Relaxed point defects in PbTe7Bi2 (P-3m1)

Each is one defect in a periodic cell, named by the atoms that it adds and removes. Nearby atoms may have rearranged, and its site needn't be the most stable one. Unless it was free, the lattice is the bulk crystal's, which may come from another functional.

One Bi vacancy (Bi13Pb7Te49), relaxed in r2SCAN+rVV10:
69
Lattice="-8.7457 -7.574 0 -2.1864 11.3611 0 2.1864 11.3611 -20.9051" pbc="T T T"
Te -6.549 6.304 -18.908
Te -4.361 10.091 -18.91
Te 0.011 10.085 -18.907
Te -6.55 13.875 -18.906
Te -2.184 13.879 -18.918
Te -4.365 17.663 -18.901
Te 0.007 17.664 -18.908
Bi -4.391 5.059 -16.894
Bi -6.544 8.827 -16.884
Bi -2.156 8.83 -16.887
Bi -8.748 12.606 -16.88
Bi -4.379 12.621 -16.879
Bi -0.003 12.612 -16.892
Bi -2.19 16.371 -16.888
Te -6.565 3.784 -15.148
Te -4.366 7.564 -15.143
Te 0.009 7.557 -15.135
Te -6.548 11.35 -15.133
Te -2.175 11.354 -15.138
Te -4.37 15.134 -15.135
Te 0.011 15.131 -15.147
Te -4.394 2.525 -12.191
Te -6.559 6.322 -12.185
Te -2.198 6.324 -12.184
Te -8.76 10.087 -12.183
Te -4.361 10.105 -12.19
Te 0.002 10.11 -12.189
Te -2.202 13.9 -12.192
Te -6.565 3.803 -10.419
Te -2.181 3.805 -10.421
Te -8.75 7.572 -10.419
Te -4.381 7.585 -10.419
Te -0.011 7.583 -10.397
Te -6.582 11.376 -10.425
Te -2.194 11.354 -10.424
Te -8.746 5.057 -8.651
Te -4.38 5.071 -8.657
Te -6.576 8.84 -8.657
Te -4.386 12.631 -8.678
Te -6.57 1.286 -8.639
Te 0.004 5.048 -8.632
Te -2.201 8.834 -8.636
Te -8.746 0.003 -5.778
Te -4.358 -0.023 -5.786
Te -6.551 3.836 -5.792
Te -2.217 3.794 -5.785
Te -8.719 7.553 -5.801
Te -4.418 7.557 -5.775
Te -2.166 11.392 -5.789
Bi -6.548 -1.356 -4.134
Bi -8.659 2.589 -4.134
Bi -4.45 2.582 -4.121
Bi 0.079 2.578 -4.121
Bi -2.272 6.364 -4.129
Bi -4.365 10.015 -4.122
Te -4.365 -2.575 -2.015
Te -8.734 -2.516 -1.989
Te -6.571 1.264 -1.991
Te -2.183 1.261 -1.995
Te -8.714 5.073 -2.011
Te -4.412 5.067 -2.007
Te -2.182 8.823 -1.989
Pb -10.872 3.854 -0.151
Pb -6.555 -3.788 -0.077
Pb -4.341 -0.087 -0.149
Pb -6.561 3.783 -0.073
Pb -2.271 3.803 -0.149
Pb -4.366 7.578 -0.067
Pb -8.739 -0.003 -0.014
